Relaxed structures: I-4 ZnIn2Te4(100) on P42/mnm MgF2(110)

1 cell of ZnIn2Te4(100) on 4 of MgF2(110), with [010] along [001]; the film is strained by +4.8% and −1.6% in the plane and −1.2% along its normal. The learned potential PET-MAD placed the film on the substrate, for up to three pairs of terminations. DFT then relaxed up to 6 Å on each side of the interface, with the rest of the substrate held and the rest of the film rigid, and the same atoms of each slab alone.

The interface (96 F, 16 In, 48 Mg, 32 Te and 8 Zn atoms), relaxed in r2SCAN+rVV10:
200
Lattice="6.0533 0 0 0 12.9721 0 0 0 60.48" pbc="T T F"
F 3.024 0.006 7.179
F 6.051 0.006 7.179
F 3.024 6.492 7.179
F 6.051 6.492 7.179
Mg 1.512 0.001 8.33
Mg 4.538 0.001 8.33
Mg 1.512 6.487 8.33
Mg 4.538 6.487 8.33
F 1.515 2.018 8.377
F 4.542 2.018 8.377
F 1.515 4.469 8.366
F 4.542 4.469 8.366
F 1.515 8.504 8.377
F 4.542 8.504 8.377
F 1.515 10.955 8.366
F 4.542 10.955 8.366
Mg 0.002 3.244 8.585
Mg 3.028 3.244 8.585
Mg 0.002 9.73 8.585
Mg 3.028 9.73 8.585
F 3.025 6.482 9.736
F 6.051 6.482 9.736
F 3.025 12.968 9.736
F 6.051 12.968 9.736
F 0 3.248 10.492
F 3.027 3.248 10.492
F 0 9.734 10.492
F 3.027 9.734 10.492
Mg 0 0 11.709
Mg 3.027 0 11.709
F 1.514 1.288 11.741
F 4.54 1.288 11.741
F 1.514 5.201 11.747
F 4.541 5.201 11.747
Mg 0 6.486 11.709
Mg 3.027 6.486 11.709
F 1.514 7.774 11.741
F 4.54 7.774 11.741
F 1.514 11.687 11.747
F 4.541 11.687 11.747
Mg 1.513 3.245 11.789
Mg 4.54 3.245 11.789
Mg 1.513 9.731 11.789
Mg 4.54 9.731 11.789
F 0 3.243 13.039
F 3.027 3.243 13.039
F 0 9.729 13.039
F 3.027 9.729 13.039
F 0 0 13.723
F 3.027 0 13.723
F 0 6.486 13.723
F 3.027 6.486 13.723
Mg 1.513 0 15.003
Mg 4.54 0 15.003
F 1.513 1.963 15.003
F 4.54 1.963 15.003
Mg 0 3.243 15.003
Mg 3.027 3.243 15.003
F 1.513 4.523 15.003
F 4.54 4.523 15.003
Mg 1.513 6.486 15.003
Mg 4.54 6.486 15.003
F 1.513 8.45 15.003
F 4.54 8.45 15.003
Mg 0 9.729 15.003
Mg 3.027 9.729 15.003
F 1.513 11.009 15.003
F 4.54 11.009 15.003
F 0 0 16.282
F 3.027 0 16.282
F 0 6.486 16.282
F 3.027 6.486 16.282
F 0 3.243 16.966
F 3.027 3.243 16.966
F 0 9.729 16.966
F 3.027 9.729 16.966
Mg 0 0 18.246
Mg 3.027 0 18.246
F 1.513 1.28 18.246
F 4.54 1.28 18.246
Mg 1.513 3.243 18.246
Mg 4.54 3.243 18.246
F 1.513 5.206 18.246
F 4.54 5.206 18.246
Mg 0 6.486 18.246
Mg 3.027 6.486 18.246
F 1.513 7.766 18.246
F 4.54 7.766 18.246
Mg 1.513 9.729 18.246
Mg 4.54 9.729 18.246
F 1.513 11.693 18.246
F 4.54 11.693 18.246
F 0 3.243 19.525
F 3.027 3.243 19.525
F 0 9.729 19.525
F 3.027 9.729 19.525
F 0 0 20.209
F 3.027 0 20.209
F 0 6.486 20.209
F 3.027 6.486 20.209
Mg 1.514 0 21.463
Mg 4.539 0 21.463
F 1.514 1.958 21.496
F 4.538 1.957 21.493
Mg 3.027 3.245 21.526
Mg 6.052 3.244 21.521
F 1.513 4.531 21.504
F 4.539 4.531 21.502
Mg 1.513 6.49 21.473
Mg 4.54 6.491 21.469
F 1.514 8.447 21.509
F 4.539 8.448 21.508
Mg 0 9.729 21.549
Mg 3.027 9.731 21.549
F 1.512 11.016 21.512
F 4.541 11.017 21.512
F 0 0.008 22.762
F 3.03 6.498 22.769
F 6.049 6.502 22.772
F 3.026 12.968 22.765
F 3.028 3.23 23.492
F 6.046 3.231 23.481
F 3.027 9.734 23.527
F 6.053 9.726 23.528
Mg -0.001 0.017 24.673
Mg 0.002 6.493 24.699
Mg 3.024 6.484 24.691
Mg 3.026 12.957 24.682
F 1.508 5.249 24.799
F 4.545 5.256 24.85
F 1.527 1.232 24.865
F 4.524 1.236 24.859
Mg 1.504 3.246 24.87
Mg 4.538 3.253 24.884
F 1.518 7.715 24.894
F 4.535 7.713 24.905
Mg 4.541 9.73 24.95
F 1.501 11.751 24.886
F 4.551 11.752 24.887
Mg 1.512 9.73 24.953
F 0.002 3.196 26.019
F 3.01 3.321 26.035
F 6.052 9.733 26.096
F 3.028 9.759 26.09
Te 3.928 1.925 28.413
Te 0.896 5.537 28.41
In 2.379 3.736 29.825
Zn 5.821 6.43 30.482
In 5.046 0.924 30.639
Te 0.989 8.566 31.436
Te 3.742 11.636 31.593
Te 4.053 5.078 31.793
Te 1.013 2.213 31.944
Zn 2.437 0.366 33.221
In 2.444 6.888 33.202
In 5.484 10.101 33.226
Te 4.039 2.083 34.518
Te 0.7 5.202 34.661
Te 1.142 11.688 34.819
Te 3.864 8.565 34.955
In 5.46 0.393 36.259
In 2.438 3.638 36.257
Zn 5.462 6.888 36.263
Te 1.012 8.569 37.557
Te 3.727 11.688 37.7
Te 4.168 5.202 37.859
Te 0.837 2.079 37.994
Zn 2.436 0.402 39.302
In 2.433 6.879 39.299
In 5.465 10.124 39.297
Te 4.039 2.083 40.597
Te 0.7 5.202 40.74
Te 1.142 11.688 40.898
Te 3.864 8.565 41.033
In 5.46 0.393 42.338
In 2.438 3.638 42.336
Zn 5.462 6.888 42.342
Te 1.012 8.569 43.636
Te 3.727 11.688 43.779
Te 4.168 5.202 43.938
Te 0.837 2.079 44.073
Zn 2.436 0.402 45.381
In 2.433 6.879 45.378
In 5.465 10.124 45.376
Te 4.039 2.083 46.676
Te 0.7 5.202 46.819
Te 1.142 11.688 46.977
Te 3.864 8.565 47.112
In 5.455 0.409 48.416
In 2.42 3.62 48.42
Zn 5.469 6.864 48.412
Te 0.885 8.678 49.675
Te 3.807 11.564 49.762
Te 4.158 5.19 50.057
Te 0.853 2.062 50.198
In 2.849 7.412 51.095
Zn 2.041 12.864 51.13
In 5.496 10.239 51.677
Te 0.975 11.896 53.193
Te 4.038 8.468 53.261

The strained slab of I-4 ZnIn2Te4(100) alone (16 In, 32 Te and 8 Zn atoms), relaxed in r2SCAN+rVV10:
56
Lattice="6.0533 0 0 0 12.9721 0 0 0 38.4" pbc="T T F"
Te 3.851 1.976 6.757
Te 0.867 5.444 6.831
In 2.408 3.772 8.306
In 5.062 0.961 8.925
Zn 5.833 6.384 8.889
Te 0.976 8.56 9.814
Te 3.753 11.687 9.945
Te 0.986 2.206 10.335
Te 4.072 5.085 10.258
Zn 2.436 0.38 11.601
In 2.435 6.911 11.595
In 5.478 10.125 11.594
Te 4.039 2.098 12.899
Te 0.7 5.217 13.043
Te 1.141 11.703 13.201
Te 3.864 8.58 13.336
In 5.46 0.408 14.641
In 2.438 3.653 14.639
Zn 5.462 6.903 14.645
Te 1.012 8.584 15.939
Te 3.726 11.703 16.082
Te 4.168 5.217 16.24
Te 0.837 2.094 16.375
Zn 2.435 0.417 17.684
In 2.433 6.894 17.68
In 5.464 10.139 17.678
Te 4.039 2.098 18.978
Te 0.7 5.217 19.121
Te 1.141 11.703 19.28
Te 3.864 8.58 19.415
In 5.46 0.408 20.72
In 2.438 3.653 20.718
Zn 5.462 6.903 20.723
Te 1.012 8.584 22.018
Te 3.726 11.703 22.161
Te 4.168 5.217 22.319
Te 0.837 2.094 22.454
Zn 2.435 0.417 23.763
In 2.433 6.894 23.759
In 5.464 10.139 23.757
Te 4.039 2.098 25.057
Te 0.7 5.217 25.2
Te 1.141 11.703 25.359
Te 3.864 8.58 25.494
In 5.455 0.424 26.797
In 2.42 3.635 26.801
Zn 5.468 6.879 26.794
Te 0.885 8.693 28.057
Te 3.807 11.579 28.143
Te 4.158 5.205 28.439
Te 0.853 2.077 28.58
In 2.849 7.427 29.476
Zn 2.041 12.879 29.512
In 5.496 10.254 30.058
Te 4.037 8.483 31.642
Te 0.975 11.912 31.574
